Relaxed structures from a DFT study of the reaction Ru(PhEt)(chd)* → Ru(cyclo[CH2CHCHCHCHCH])(PhEt)* + H* on Ru(0001) precovered with 5.0 H per nm²

They can include metastable forms and reference structures, such as a clean host or a free molecule. Learned potentials proposed many of the starting structures, and made any amorphous part.

A slab (H8Ru100), relaxed in rev-vdW-DF2 with the first 50 atoms held:
108
Lattice="13.5531 0 0 -6.7765 11.7373 0 0 0 27.5" pbc="T T F"
Ru 0 1.565 6
Ru 2.711 1.565 6
Ru 5.421 1.565 6
Ru 8.132 1.565 6
Ru 10.842 1.565 6
Ru -1.355 3.912 6
Ru 1.355 3.912 6
Ru 4.066 3.912 6
Ru 6.777 3.912 6
Ru 9.487 3.912 6
Ru -2.711 6.26 6
Ru 0 6.26 6
Ru 2.711 6.26 6
Ru 5.421 6.26 6
Ru 8.132 6.26 6
Ru -4.066 8.607 6
Ru -1.355 8.607 6
Ru 1.355 8.607 6
Ru 4.066 8.607 6
Ru 6.776 8.607 6
Ru -5.421 10.955 6
Ru -2.711 10.955 6
Ru 0 10.955 6
Ru 2.711 10.955 6
Ru 5.421 10.955 6
Ru 1.355 0.782 8.138
Ru 4.066 0.782 8.138
Ru 6.777 0.782 8.138
Ru 9.487 0.782 8.138
Ru 12.198 0.782 8.138
Ru 0 3.13 8.138
Ru 2.711 3.13 8.138
Ru 5.421 3.13 8.138
Ru 8.132 3.13 8.138
Ru 10.843 3.13 8.138
Ru -1.355 5.477 8.138
Ru 1.355 5.477 8.138
Ru 4.066 5.477 8.138
Ru 6.777 5.477 8.138
Ru 9.487 5.477 8.138
Ru -2.711 7.825 8.138
Ru 0 7.825 8.138
Ru 2.711 7.825 8.138
Ru 5.421 7.825 8.138
Ru 8.132 7.825 8.138
Ru -4.066 10.172 8.138
Ru -1.355 10.172 8.138
Ru 1.355 10.172 8.138
Ru 4.066 10.172 8.138
Ru 6.777 10.172 8.138
Ru -0.001 10.954 10.249
Ru 0.002 1.563 10.281
Ru 2.711 1.564 10.271
Ru 5.422 1.565 10.274
Ru 8.133 1.563 10.278
Ru 10.843 1.564 10.28
Ru -1.353 3.908 10.255
Ru 1.361 3.914 10.269
Ru 4.067 3.918 10.255
Ru 6.771 3.913 10.271
Ru 9.486 3.918 10.265
Ru -2.71 6.255 10.27
Ru 0.001 6.258 10.274
Ru 2.712 6.253 10.265
Ru 5.42 6.259 10.271
Ru 8.133 6.256 10.263
Ru -4.066 8.609 10.275
Ru -1.353 8.609 10.277
Ru 1.361 8.611 10.27
Ru 4.068 8.608 10.277
Ru 6.778 8.61 10.276
Ru 2.709 10.948 10.272
Ru -5.426 10.95 10.264
Ru -2.706 10.952 10.268
Ru 5.421 10.955 10.25
Ru 4.066 0.781 12.334
Ru 2.732 3.132 12.347
Ru 5.404 3.132 12.349
Ru -1.351 5.469 12.349
Ru 1.361 5.486 12.335
Ru 4.068 5.483 12.33
Ru 6.776 5.491 12.331
Ru 9.474 5.492 12.335
Ru 5.427 7.808 12.336
Ru 6.758 10.18 12.349
Ru 1.377 0.769 12.354
Ru 6.762 0.761 12.352
Ru 9.493 0.758 12.357
Ru 12.198 0.751 12.354
Ru 0.008 3.144 12.372
Ru 8.132 3.146 12.372
Ru 10.841 3.143 12.371
Ru -2.708 7.805 12.373
Ru 0.024 7.814 12.352
Ru 2.717 7.803 12.351
Ru 8.122 7.796 12.352
Ru -4.063 10.193 12.374
Ru -1.34 10.192 12.352
Ru 1.336 10.183 12.35
Ru 4.08 10.183 12.351
H -1.352 2.373 13.413
H 1.379 2.365 13.419
H 6.755 2.363 13.413
H 9.488 2.374 13.421
H -1.348 7.012 13.43
H -2.709 9.409 13.412
H 2.709 9.389 13.406
H 8.111 9.4 13.407
